Relaxed structures from a DFT study of the reaction GeH4(g) → GeH3* + H* (dissociative adsorption; GeH3 goes to the Si atom and H to the As atom) at the two atoms of one dimer (bare Si and bare As) on clean Si(001)-2×1

They can include metastable forms and reference structures, such as a clean host or a free molecule. Learned potentials proposed many of the starting structures, and made any amorphous part.

A slab (AsGeH36Si111, net moment 1 μB), relaxed in r2SCAN+rVV10 with the first 64 atoms held:
149
Lattice="15.3748 0 0 0 15.3748 0 0 0 25" pbc="T T F"
H 1.922 0.789 6
H 5.766 0.789 6
H 9.609 0.789 6
H 13.453 0.789 6
H 1.922 3.055 6
H 5.766 3.055 6
H 9.609 3.055 6
H 13.453 3.055 6
H 1.922 4.633 6
H 5.766 4.633 6
H 9.609 4.633 6
H 13.453 4.633 6
H 1.922 6.899 6
H 5.766 6.899 6
H 9.609 6.899 6
H 13.453 6.899 6
H 1.922 8.476 6
H 5.766 8.476 6
H 9.609 8.476 6
H 13.453 8.476 6
H 1.922 10.742 6
H 5.766 10.742 6
H 9.609 10.742 6
H 13.453 10.742 6
H 1.922 12.32 6
H 5.766 12.32 6
H 9.609 12.32 6
H 13.453 12.32 6
H 1.922 14.586 6
H 5.766 14.586 6
H 9.609 14.586 6
H 13.453 14.586 6
Si 1.922 1.922 6.968
Si 5.766 1.922 6.968
Si 9.609 1.922 6.968
Si 13.453 1.922 6.968
Si 1.922 5.766 6.968
Si 5.766 5.766 6.968
Si 9.609 5.766 6.968
Si 13.453 5.766 6.968
Si 1.922 9.609 6.968
Si 5.766 9.609 6.968
Si 9.609 9.609 6.968
Si 13.453 9.609 6.968
Si 1.922 13.453 6.968
Si 5.766 13.453 6.968
Si 9.609 13.453 6.968
Si 13.453 13.453 6.968
Si 0 1.922 8.327
Si 3.844 1.922 8.327
Si 7.687 1.922 8.327
Si 11.531 1.922 8.327
Si 0 5.766 8.327
Si 3.844 5.766 8.327
Si 7.687 5.766 8.327
Si 11.531 5.766 8.327
Si 0 9.609 8.327
Si 3.844 9.609 8.327
Si 7.687 9.609 8.327
Si 11.531 9.609 8.327
Si 0 13.453 8.327
Si 3.844 13.453 8.327
Si 7.687 13.453 8.327
Si 11.531 13.453 8.327
Si 3.863 0 9.689
Si 7.636 0 9.694
Si 11.544 0 9.694
Si 15.315 0 9.684
Si 3.897 3.842 9.68
Si 7.664 3.842 9.682
Si 11.584 3.844 9.687
Si 15.357 3.844 9.685
Si 3.858 7.687 9.681
Si 7.629 7.688 9.676
Si 11.567 7.687 9.67
Si 15.323 7.688 9.679
Si 3.897 11.532 9.681
Si 7.664 11.533 9.682
Si 11.584 11.53 9.687
Si 15.356 11.531 9.684
Si 1.895 0 10.947
Si 1.947 3.84 10.947
Si 9.624 3.83 10.949
Si 1.897 7.687 10.948
Si 9.599 7.687 10.91
Si 1.946 11.534 10.947
Si 9.623 11.544 10.948
Si 9.585 0 10.978
Si 5.743 0.001 11.147
Si 13.427 0.001 11.143
Si 5.786 3.832 11.133
Si 13.477 3.837 11.14
Si 5.741 7.688 11.129
Si 13.436 7.688 11.133
Si 5.785 11.543 11.133
Si 13.477 11.539 11.14
Si 9.613 5.774 12.221
Si 9.612 9.601 12.222
Si 1.927 1.92 12.274
Si 9.619 1.927 12.305
Si 1.92 5.764 12.269
Si 1.92 9.61 12.27
Si 9.62 13.446 12.304
Si 1.925 13.453 12.273
Si 5.738 5.762 12.523
Si 13.469 5.767 12.539
Si 5.737 9.614 12.524
Si 13.469 9.608 12.54
Si 5.766 1.923 12.557
Si 13.461 1.92 12.555
Si 5.765 13.453 12.556
Si 13.46 13.456 12.555
Si 11.401 5.603 13.72
Si 7.79 5.771 13.724
Si 7.789 9.605 13.725
Si 11.4 9.773 13.721
Si 0.113 1.812 13.806
Si 7.79 1.815 13.818
Si 3.738 2.028 13.807
Si 11.442 2.026 13.816
Si 3.73 5.655 13.806
Si 0.112 5.866 13.806
Si 0.112 9.508 13.807
Si 3.73 9.723 13.807
Si 3.737 13.35 13.805
Si 11.442 13.348 13.817
Si 0.112 13.563 13.805
Si 7.789 13.561 13.818
Si 2.863 0.002 14.545
Si 0.991 3.837 14.54
Si 2.859 7.689 14.533
Si 0.989 11.537 14.54
Si 10.581 0 14.574
Si 8.704 3.806 14.564
Si 8.708 11.57 14.559
As 10.844 7.688 14.83
Si 8.403 7.687 14.95
Si 8.346 0 15.246
Si 0.637 0 15.265
Si 3.216 3.842 15.267
Si 10.935 3.864 15.266
Si 0.635 7.686 15.258
Si 3.214 11.537 15.267
Si 10.936 11.511 15.268
H 11.318 7.688 16.265
Ge 7.798 7.663 17.244
H 6.276 7.639 17.334
H 8.366 6.415 17.909
H 8.331 8.908 17.942
